Relaxed structures from a DFT study of interstitial Na at the intrinsic stacking fault on (111) in BN (F-43m)

They can include metastable forms and reference structures, such as a clean host or a free molecule. Learned potentials proposed many of the starting structures, and made any amorphous part.

A guest at one site (B132N132Na, charge +1), relaxed in r2SCAN:
265
Lattice="7.6573 -4.4209 0 0 8.8419 0 0 0 22.9619" pbc="T T T"
N 3.829 -2.21 1.535
N 6.381 -2.21 1.535
N 0 0.001 1.535
N 2.553 0.001 1.535
N 5.105 0.001 1.535
N 1.277 2.211 1.535
N 3.829 2.211 1.535
N 6.382 2.211 1.535
N 0 4.421 1.535
N 2.553 4.421 1.535
N 5.105 4.422 1.535
N 1.276 6.632 1.535
B 5.105 -2.947 2.051
B 1.276 -0.736 2.05
B 3.829 -0.736 2.05
B 6.381 -0.736 2.05
B 0 1.474 2.05
B 2.553 1.474 2.051
B 5.105 1.474 2.05
B 1.277 3.684 2.05
B 3.829 3.685 2.05
B 6.382 3.685 2.05
B 0 5.895 2.051
B 2.553 5.895 2.05
N 5.105 -2.947 3.616
N 1.276 -0.736 3.616
N 3.829 -0.736 3.616
N 6.381 -0.737 3.616
N 0 1.474 3.616
N 2.553 1.474 3.616
N 5.106 1.474 3.616
N 1.277 3.684 3.616
N 3.829 3.685 3.616
N 6.382 3.685 3.616
N 0 5.895 3.616
N 2.552 5.895 3.616
B 6.381 -3.684 4.129
B 2.552 -1.473 4.128
B 5.104 -1.473 4.129
B 1.276 0.737 4.129
B 3.83 0.738 4.129
B 6.381 0.736 4.129
B 0 2.947 4.128
B 2.554 2.948 4.129
B 5.106 2.948 4.128
B 1.277 5.157 4.129
B 3.828 5.159 4.129
B 0 7.369 4.129
N 6.381 -3.683 5.698
N 2.551 -1.472 5.696
N 5.103 -1.472 5.697
N 1.277 0.738 5.698
N 3.831 0.739 5.697
N 6.382 0.735 5.697
N 0 2.946 5.696
N 2.555 2.949 5.697
N 5.107 2.949 5.696
N 1.276 5.156 5.697
N 3.827 5.16 5.697
N 0 7.368 5.698
B 3.824 -2.207 6.206
B 6.379 -2.209 6.206
B 0 0.001 6.211
B 2.555 0.002 6.206
B 5.105 0.001 6.211
B 1.279 2.212 6.206
B 3.834 2.214 6.206
B 6.382 2.208 6.206
B 0 4.416 6.206
B 2.553 4.421 6.211
B 5.103 4.423 6.206
B 1.276 6.629 6.206
N 3.819 -2.204 7.777
N 6.375 -2.207 7.778
N 0 0.001 7.787
N 2.558 0.005 7.778
N 5.105 0.001 7.786
N 1.283 2.214 7.778
N 3.838 2.216 7.777
N 6.383 2.204 7.778
N 0 4.411 7.777
N 2.553 4.421 7.786
N 5.1 4.426 7.778
N 1.275 6.625 7.778
B 5.086 -2.936 8.272
B 1.286 -0.742 8.281
B 3.83 -0.732 8.298
B 6.377 -0.738 8.298
B 0 1.485 8.281
B 2.572 1.485 8.272
B 5.109 1.471 8.298
B 1.281 3.683 8.298
B 3.828 3.689 8.298
B 6.372 3.679 8.281
B 0 5.873 8.272
B 2.549 5.892 8.298
N 5.047 -2.913 9.847
N 1.317 -0.759 9.842
N 0 1.52 9.842
N 2.611 1.508 9.847
N 6.341 3.662 9.842
N 0 5.828 9.847
N 3.83 -0.727 9.878
N 6.373 -0.74 9.878
N 5.112 1.469 9.878
N 1.285 3.681 9.878
N 3.828 3.694 9.878
N 2.545 5.89 9.878
B 6.232 -3.597 10.325
B 1.426 0.824 10.325
B 0 7.196 10.325
B 2.568 -1.482 10.4
B 5.09 -1.45 10.408
B 3.857 0.739 10.408
B 6.369 0.712 10.408
B 5.09 2.939 10.4
B 0 2.966 10.4
B 2.568 2.971 10.408
B 1.289 5.133 10.408
B 3.801 5.16 10.408
Na 0 0.001 11.133
N 6.282 -3.626 12.031
N 2.566 -1.481 11.991
N 5.093 -1.462 11.988
N 3.844 0.742 11.988
N 6.378 0.721 11.988
N 1.375 0.794 12.031
N 5.092 2.94 11.991
N 0 2.963 11.991
N 2.565 2.959 11.988
N 1.28 5.142 11.988
N 3.813 5.163 11.988
N 0 7.255 12.031
B 5.06 -2.92 12.548
B 3.836 -0.728 12.526
B 6.371 -0.734 12.526
B 2.598 1.5 12.548
B 5.109 1.464 12.526
B 1.287 3.687 12.526
B 3.822 3.693 12.526
B 0 5.843 12.548
B 2.549 5.885 12.526
B 1.344 -0.776 12.581
B 0 1.553 12.581
B 6.313 3.645 12.581
N 5.09 -2.938 14.109
N 1.285 -0.741 14.108
N 3.829 -0.733 14.097
N 6.378 -0.738 14.097
N 0 1.484 14.108
N 2.567 1.483 14.109
N 5.108 1.472 14.097
N 1.279 3.683 14.097
N 3.829 3.688 14.097
N 6.373 3.68 14.108
N 0 5.878 14.109
N 2.55 5.893 14.097
B 6.371 -3.678 14.632
B 2.562 -1.478 14.636
B 5.101 -1.469 14.633
B 1.287 0.743 14.632
B 3.834 0.739 14.633
B 6.38 0.732 14.633
B 5.096 2.943 14.636
B 0 2.958 14.636
B 2.556 2.952 14.633
B 1.278 5.153 14.633
B 3.824 5.159 14.633
B 0 7.357 14.632
N 6.38 -3.683 16.178
N 2.555 -1.475 16.182
N 5.105 -1.471 16.183
N 1.278 0.738 16.178
N 3.831 0.737 16.183
N 6.38 0.736 16.183
N 2.553 2.95 16.183
N 5.102 2.946 16.182
N 0 2.951 16.182
N 1.278 5.157 16.183
N 3.827 5.158 16.183
N 0 7.367 16.178
B 3.83 -2.211 16.709
B 6.38 -2.208 16.707
B 0 0.001 16.703
B 2.555 0 16.707
B 5.105 0.001 16.71
B 1.277 2.213 16.707
B 3.828 2.21 16.709
B 6.38 2.209 16.707
B 0 4.423 16.709
B 2.553 4.421 16.71
B 5.103 4.421 16.707
B 1.278 6.63 16.707
N 3.829 -2.21 18.261
N 6.381 -2.21 18.259
N 0 0.001 18.257
N 2.553 0 18.259
N 5.105 0.001 18.261
N 1.276 2.211 18.259
N 3.829 2.211 18.261
N 6.381 2.211 18.259
N 0 4.422 18.261
N 2.553 4.421 18.261
N 5.105 4.421 18.259
N 1.277 6.632 18.259
B 5.105 -2.947 18.783
B 1.277 -0.736 18.781
B 3.829 -0.736 18.783
B 6.381 -0.736 18.783
B 0 1.474 18.781
B 2.553 1.474 18.783
B 5.105 1.474 18.783
B 1.276 3.685 18.783
B 3.829 3.685 18.783
B 6.381 3.685 18.781
B 0 5.895 18.783
B 2.553 5.895 18.783
N 5.105 -2.947 20.338
N 1.276 -0.736 20.337
N 3.829 -0.736 20.338
N 6.381 -0.736 20.338
N 0 1.474 20.337
N 2.553 1.474 20.338
N 5.105 1.474 20.338
N 1.276 3.684 20.338
N 3.829 3.685 20.338
N 6.382 3.685 20.337
N 0 5.895 20.338
N 2.553 5.895 20.338
B 6.381 -3.684 20.858
B 2.553 -1.473 20.859
B 5.105 -1.473 20.859
B 1.276 0.737 20.858
B 3.829 0.737 20.859
B 6.381 0.737 20.859
B 0 2.948 20.859
B 2.553 2.948 20.859
B 5.105 2.948 20.859
B 1.276 5.158 20.859
B 3.829 5.158 20.859
B 0 7.369 20.858
N 6.381 -3.684 22.417
N 2.553 -1.473 22.417
N 5.105 -1.473 22.417
N 1.276 0.737 22.417
N 3.829 0.737 22.417
N 6.381 0.737 22.417
N 0 2.948 22.417
N 2.553 2.948 22.417
N 5.105 2.948 22.417
N 1.276 5.158 22.417
N 3.829 5.158 22.417
N 0 7.369 22.417
B 3.829 -2.21 22.935
B 6.381 -2.21 22.935
B 0 0.001 22.935
B 2.553 0.001 22.935
B 5.105 0.001 22.935
B 1.277 2.211 22.935
B 3.829 2.211 22.935
B 6.381 2.211 22.935
B 0 4.421 22.935
B 2.553 4.421 22.935
B 5.105 4.422 22.935
B 1.276 6.632 22.935

A guest at one site (B132N132Na, charge +1), relaxed in r2SCAN:
265
Lattice="7.6573 -4.4209 0 0 8.8419 0 0 0 22.9619" pbc="T T T"
N 3.829 -2.21 1.539
N 6.382 -2.21 1.539
N 0 0 1.539
N 2.553 0 1.539
N 5.105 0 1.539
N 1.277 2.211 1.539
N 3.829 2.211 1.539
N 6.381 2.211 1.539
N 0 4.421 1.539
N 2.553 4.421 1.539
N 5.105 4.421 1.539
N 1.277 6.632 1.539
B 5.105 -2.947 2.056
B 1.277 -0.737 2.057
B 3.829 -0.737 2.056
B 6.382 -0.737 2.056
B 0 1.474 2.057
B 2.553 1.474 2.056
B 5.105 1.474 2.056
B 1.277 3.684 2.056
B 3.829 3.684 2.056
B 6.382 3.684 2.057
B 0 5.895 2.056
B 2.553 5.895 2.056
N 5.105 -2.947 3.618
N 1.277 -0.737 3.619
N 3.829 -0.737 3.618
N 6.382 -0.737 3.618
N 0 1.474 3.619
N 2.553 1.474 3.618
N 5.105 1.474 3.618
N 1.277 3.684 3.618
N 3.829 3.684 3.618
N 6.382 3.684 3.619
N 0 5.895 3.618
N 2.553 5.895 3.618
B 6.382 -3.684 4.134
B 2.553 -1.473 4.134
B 5.105 -1.474 4.134
B 1.276 0.737 4.134
B 3.829 0.737 4.134
B 6.382 0.737 4.134
B 0 2.947 4.134
B 2.553 2.947 4.134
B 5.105 2.948 4.134
B 1.277 5.158 4.134
B 3.829 5.158 4.134
B 0 7.369 4.134
N 6.382 -3.684 5.7
N 2.553 -1.473 5.699
N 5.105 -1.474 5.699
N 1.276 0.737 5.7
N 3.829 0.737 5.699
N 6.382 0.737 5.699
N 0 2.947 5.699
N 2.553 2.947 5.699
N 5.106 2.948 5.699
N 1.277 5.158 5.699
N 3.829 5.158 5.699
N 0 7.369 5.7
B 3.829 -2.21 6.211
B 6.381 -2.21 6.213
B 0 0 6.214
B 2.553 0 6.213
B 5.105 0 6.211
B 1.277 2.211 6.213
B 3.829 2.211 6.211
B 6.381 2.211 6.213
B 0 4.421 6.211
B 2.553 4.421 6.211
B 5.105 4.421 6.213
B 1.277 6.631 6.213
N 3.828 -2.21 7.779
N 6.381 -2.21 7.782
N 0 0 7.785
N 2.554 0 7.782
N 5.105 0 7.778
N 1.277 2.211 7.782
N 3.83 2.211 7.779
N 6.381 2.21 7.782
N 0 4.42 7.779
N 2.553 4.421 7.778
N 5.104 4.421 7.782
N 1.277 6.631 7.782
B 5.102 -2.945 8.291
B 1.278 -0.738 8.293
B 3.831 -0.736 8.29
B 6.38 -0.735 8.29
B 0 1.476 8.293
B 2.556 1.476 8.291
B 5.105 1.472 8.29
B 1.278 3.686 8.29
B 3.827 3.685 8.29
B 6.38 3.683 8.293
B 0 5.891 8.291
B 2.553 5.892 8.29
N 5.1 -2.944 9.861
N 1.282 -0.74 9.867
N 3.834 -0.737 9.862
N 6.379 -0.732 9.862
N 0 1.48 9.867
N 2.558 1.477 9.861
N 5.102 1.469 9.862
N 1.279 3.689 9.862
N 3.824 3.684 9.862
N 6.376 3.681 9.867
N 0 5.889 9.861
N 2.556 5.89 9.862
B 6.369 -3.677 10.37
B 2.572 -1.484 10.361
B 5.108 -1.472 10.384
B 1.289 0.744 10.37
B 3.829 0.734 10.384
B 6.379 0.739 10.384
B 2.55 2.949 10.384
B 5.086 2.936 10.361
B 0 2.97 10.361
B 1.28 5.16 10.384
B 3.829 5.155 10.384
B 0 7.354 10.37
N 6.341 -3.661 11.942
N 2.613 -1.508 11.948
N 1.317 0.76 11.942
N 5.045 2.913 11.948
N 0 3.017 11.948
N 0 7.322 11.942
N 5.113 -1.468 11.977
N 3.83 0.727 11.977
N 6.373 0.741 11.977
N 2.545 2.953 11.977
N 3.828 5.148 11.977
N 1.286 5.162 11.977
B 1.429 -0.824 12.429
B 0 1.649 12.429
B 6.23 3.597 12.429
B 5.09 -2.938 12.502
B 3.857 -0.739 12.51
B 6.369 -0.711 12.51
B 2.568 1.483 12.502
B 5.089 1.45 12.51
B 1.289 3.71 12.51
B 3.801 3.682 12.51
B 0 5.877 12.502
B 2.569 5.871 12.51
Na 0 0 13.231
N 5.092 -2.94 14.092
N 1.374 -0.793 14.134
N 3.845 -0.742 14.09
N 6.378 -0.721 14.09
N 2.566 1.481 14.092
N 5.093 1.463 14.09
N 0 1.587 14.134
N 6.284 3.628 14.134
N 1.28 3.7 14.09
N 3.813 3.679 14.09
N 0 5.88 14.092
N 2.565 5.884 14.09
B 2.598 -1.5 14.646
B 5.109 -1.464 14.623
B 3.836 0.729 14.623
B 6.371 0.735 14.623
B 5.06 2.921 14.646
B 0 3 14.646
B 2.549 2.957 14.623
B 3.823 5.15 14.623
B 1.287 5.156 14.623
B 6.314 -3.645 14.677
B 1.344 0.776 14.677
B 0 7.29 14.677
N 6.373 -3.679 16.194
N 2.569 -1.483 16.196
N 5.109 -1.472 16.181
N 1.285 0.742 16.194
N 3.829 0.733 16.181
N 6.378 0.739 16.181
N 2.549 2.949 16.181
N 5.089 2.938 16.196
N 0 2.966 16.196
N 1.28 5.16 16.181
N 3.83 5.154 16.181
N 0 7.359 16.194
B 3.837 -2.215 16.717
B 6.381 -2.197 16.719
B 0 0 16.71
B 2.565 -0.006 16.719
B 5.105 0 16.71
B 1.277 2.224 16.719
B 3.822 2.206 16.717
B 6.37 2.204 16.719
B 0 4.43 16.717
B 2.553 4.421 16.71
B 5.094 4.415 16.719
B 1.288 6.625 16.719
N 3.834 -2.213 18.267
N 6.382 -2.208 18.266
N 0 0 18.259
N 2.555 -0.001 18.266
N 5.105 0 18.263
N 1.276 2.213 18.266
N 3.824 2.208 18.267
N 6.379 2.21 18.266
N 0 4.426 18.267
N 2.553 4.421 18.263
N 5.103 4.42 18.266
N 1.279 6.631 18.266
B 5.106 -2.947 18.792
B 1.278 -0.738 18.789
B 3.831 -0.738 18.791
B 6.382 -0.734 18.791
B 0 1.476 18.789
B 2.552 1.473 18.792
B 5.103 1.473 18.791
B 1.277 3.687 18.791
B 3.827 3.683 18.791
B 6.38 3.683 18.789
B 0 5.896 18.792
B 2.555 5.893 18.791
N 5.106 -2.948 20.344
N 1.276 -0.737 20.342
N 3.83 -0.737 20.343
N 6.382 -0.736 20.343
N 0 1.474 20.342
N 2.552 1.473 20.344
N 5.105 1.473 20.343
N 1.277 3.685 20.343
N 3.828 3.684 20.343
N 6.382 3.684 20.342
N 0 5.896 20.344
N 2.554 5.894 20.343
B 6.382 -3.684 20.866
B 2.553 -1.474 20.865
B 5.106 -1.474 20.866
B 1.276 0.737 20.866
B 3.829 0.737 20.866
B 6.381 0.737 20.866
B 0 2.948 20.865
B 2.552 2.947 20.866
B 5.105 2.947 20.865
B 1.277 5.158 20.866
B 3.829 5.158 20.866
B 0 7.369 20.866
N 6.382 -3.684 22.421
N 2.553 -1.473 22.421
N 5.105 -1.474 22.422
N 1.276 0.737 22.421
N 3.829 0.737 22.422
N 6.381 0.737 22.422
N 0 2.947 22.421
N 2.553 2.947 22.422
N 5.105 2.948 22.421
N 1.277 5.158 22.422
N 3.829 5.158 22.422
N 0 7.369 22.421
B 3.829 -2.21 22.942
B 6.382 -2.21 22.942
B 0 0 22.942
B 2.553 0 22.942
B 5.105 0 22.942
B 1.276 2.211 22.942
B 3.829 2.211 22.942
B 6.382 2.211 22.942
B 0 4.421 22.942
B 2.553 4.421 22.942
B 5.105 4.421 22.942
B 1.277 6.632 22.942

A guest at one site (B132N132Na, charge +1), relaxed in r2SCAN:
265
Lattice="7.6573 -4.4209 0 0 8.8419 0 0 0 22.9619" pbc="T T T"
N 3.829 -2.211 1.547
N 6.381 -2.21 1.547
N 0 0 1.546
N 2.552 0 1.547
N 5.105 0 1.546
N 1.276 2.211 1.547
N 3.828 2.21 1.547
N 6.381 2.211 1.547
N 0 4.422 1.547
N 2.552 4.421 1.546
N 5.104 4.421 1.547
N 1.276 6.632 1.547
B 5.105 -2.947 2.066
B 1.276 -0.737 2.066
B 3.829 -0.737 2.066
B 6.381 -0.736 2.066
B 0 1.474 2.066
B 2.552 1.474 2.066
B 5.104 1.474 2.066
B 1.276 3.685 2.066
B 3.828 3.684 2.066
B 6.381 3.684 2.066
B 0 5.895 2.066
B 2.552 5.895 2.066
N 5.105 -2.947 3.624
N 1.276 -0.737 3.624
N 3.828 -0.737 3.624
N 6.381 -0.737 3.624
N 0 1.474 3.624
N 2.552 1.474 3.624
N 5.104 1.474 3.624
N 1.276 3.684 3.624
N 3.828 3.684 3.624
N 6.381 3.684 3.624
N 0 5.895 3.624
N 2.552 5.895 3.624
B 6.381 -3.684 4.141
B 2.552 -1.473 4.141
B 5.105 -1.474 4.141
B 1.276 0.737 4.141
B 3.828 0.737 4.141
B 6.381 0.737 4.141
B 0 2.948 4.141
B 2.552 2.947 4.141
B 5.105 2.947 4.141
B 1.276 5.158 4.141
B 3.828 5.158 4.141
B 0 7.369 4.141
N 6.381 -3.684 5.702
N 2.552 -1.473 5.702
N 5.105 -1.474 5.702
N 1.276 0.737 5.702
N 3.828 0.737 5.702
N 6.381 0.737 5.702
N 0 2.947 5.702
N 2.552 2.947 5.702
N 5.105 2.947 5.702
N 1.276 5.158 5.702
N 3.829 5.158 5.702
N 0 7.369 5.702
B 3.828 -2.21 6.216
B 6.381 -2.21 6.217
B 0 0 6.217
B 2.552 0 6.217
B 5.105 0 6.216
B 1.276 2.21 6.217
B 3.828 2.211 6.216
B 6.381 2.211 6.217
B 0 4.421 6.216
B 2.552 4.421 6.216
B 5.105 4.421 6.217
B 1.276 6.632 6.217
N 3.828 -2.21 7.78
N 6.381 -2.21 7.781
N 0 0 7.783
N 2.552 0 7.781
N 5.105 0 7.779
N 1.276 2.211 7.781
N 3.828 2.211 7.78
N 6.381 2.211 7.781
N 0 4.421 7.78
N 2.552 4.421 7.779
N 5.105 4.421 7.781
N 1.276 6.632 7.781
B 5.104 -2.947 8.293
B 1.276 -0.737 8.294
B 3.829 -0.736 8.292
B 6.38 -0.736 8.292
B 0 1.474 8.294
B 2.552 1.474 8.293
B 5.105 1.473 8.292
B 1.276 3.685 8.292
B 3.828 3.684 8.292
B 6.381 3.684 8.294
B 0 5.894 8.293
B 2.552 5.894 8.292
N 5.103 -2.946 9.861
N 1.277 -0.737 9.863
N 3.83 -0.736 9.858
N 6.38 -0.736 9.858
N 0 1.475 9.863
N 2.553 1.474 9.861
N 5.104 1.473 9.858
N 1.277 3.685 9.858
N 3.827 3.684 9.858
N 6.38 3.684 9.863
N 0 5.893 9.861
N 2.553 5.894 9.858
B 6.379 -3.683 10.376
B 2.557 -1.476 10.374
B 5.104 -1.471 10.374
B 1.278 0.738 10.376
B 3.831 0.736 10.374
B 6.379 0.736 10.374
B 5.1 2.945 10.374
B 0 2.953 10.374
B 2.552 2.95 10.374
B 1.278 5.157 10.374
B 3.826 5.157 10.374
B 0 7.366 10.376
N 6.374 -3.68 11.962
N 2.562 -1.479 11.951
N 5.103 -1.469 11.958
N 1.283 0.741 11.962
N 3.833 0.736 11.958
N 6.378 0.733 11.958
N 5.095 2.942 11.951
N 0 2.958 11.951
N 2.554 2.952 11.958
N 1.279 5.154 11.958
N 3.823 5.157 11.958
N 0 7.361 11.962
B 5.085 -2.936 12.458
B 1.294 -0.747 12.461
B 3.83 -0.734 12.484
B 6.378 -0.737 12.484
B 0 1.495 12.461
B 2.572 1.485 12.458
B 5.106 1.471 12.484
B 1.279 3.684 12.484
B 3.827 3.687 12.484
B 6.362 3.674 12.461
B 0 5.872 12.458
B 2.551 5.892 12.484
N 5.034 -2.906 14.05
N 1.341 -0.774 14.02
N 0 1.549 14.02
N 2.623 1.515 14.05
N 6.316 3.647 14.02
N 0 5.813 14.05
N 3.832 -0.727 14.076
N 6.37 -0.738 14.076
N 5.111 1.465 14.076
N 1.287 3.683 14.076
N 3.824 3.694 14.076
N 2.546 5.886 14.076
B 6.205 -3.583 14.526
B 1.451 0.838 14.526
B 0 7.166 14.526
B 2.574 -1.486 14.6
B 5.089 -1.444 14.608
B 3.862 0.736 14.608
B 6.363 0.709 14.608
B 5.083 2.935 14.6
B 0 2.973 14.6
B 2.568 2.977 14.608
B 1.294 5.13 14.608
B 3.795 5.157 14.608
Na 0 0 15.144
N 6.307 -3.642 16.237
N 2.549 -1.471 16.174
N 5.094 -1.463 16.175
N 3.843 0.741 16.175
N 6.377 0.723 16.175
N 1.349 0.779 16.237
N 0 2.943 16.174
N 5.108 2.949 16.174
N 2.562 2.958 16.175
N 1.28 5.144 16.175
N 3.814 5.162 16.175
N 0 7.284 16.237
B 3.822 -2.207 16.705
B 6.363 -2.186 16.724
B 2.583 0.004 16.724
B 5.105 0 16.707
B 1.294 2.235 16.724
B 3.834 2.214 16.705
B 6.369 2.183 16.724
B 0 4.414 16.705
B 2.552 4.421 16.707
B 5.074 4.425 16.724
B 1.288 6.604 16.724
B 0 0 16.927
N 3.83 -2.211 18.266
N 6.38 -2.2 18.279
N 2.561 -0.004 18.279
N 5.105 0 18.267
N 1.277 2.22 18.279
N 3.827 2.21 18.266
N 6.373 2.205 18.279
N 0 4.423 18.266
N 2.552 4.421 18.267
N 5.096 4.417 18.279
N 1.284 6.626 18.279
N 0 0 18.356
B 5.101 -2.945 18.8
B 1.301 -0.751 18.828
B 3.835 -0.74 18.8
B 6.38 -0.73 18.8
B 0 1.503 18.828
B 2.555 1.476 18.8
B 5.099 1.47 18.8
B 1.276 3.691 18.8
B 3.822 3.681 18.8
B 6.356 3.67 18.828
B 0 5.891 18.8
B 2.558 5.891 18.8
N 5.104 -2.947 20.352
N 1.283 -0.741 20.364
N 3.832 -0.739 20.353
N 6.381 -0.733 20.353
N 0 1.482 20.364
N 2.552 1.474 20.352
N 5.101 1.472 20.353
N 1.276 3.688 20.353
N 3.825 3.682 20.353
N 6.373 3.68 20.364
N 0 5.894 20.352
N 2.556 5.893 20.353
B 6.377 -3.682 20.883
B 2.559 -1.477 20.883
B 5.106 -1.473 20.878
B 1.279 0.739 20.882
B 3.828 0.735 20.878
B 6.379 0.738 20.878
B 2.551 2.948 20.878
B 5.098 2.944 20.883
B 0 2.955 20.883
B 1.277 5.159 20.878
B 3.828 5.156 20.878
B 0 7.364 20.882
N 6.38 -3.684 22.432
N 2.555 -1.475 22.433
N 5.106 -1.474 22.431
N 1.277 0.737 22.432
N 3.828 0.736 22.431
N 6.38 0.738 22.431
N 2.551 2.947 22.431
N 5.102 2.946 22.433
N 0 2.95 22.433
N 1.276 5.159 22.431
N 3.829 5.157 22.431
N 0 7.368 22.432
B 3.83 -2.211 22.954
B 6.381 -2.209 22.954
B 0 0 22.954
B 2.553 0 22.954
B 5.105 0 22.953
B 1.276 2.212 22.954
B 3.827 2.21 22.954
B 6.38 2.21 22.954
B 0 4.423 22.954
B 2.552 4.421 22.953
B 5.104 4.421 22.954
B 1.277 6.631 22.954
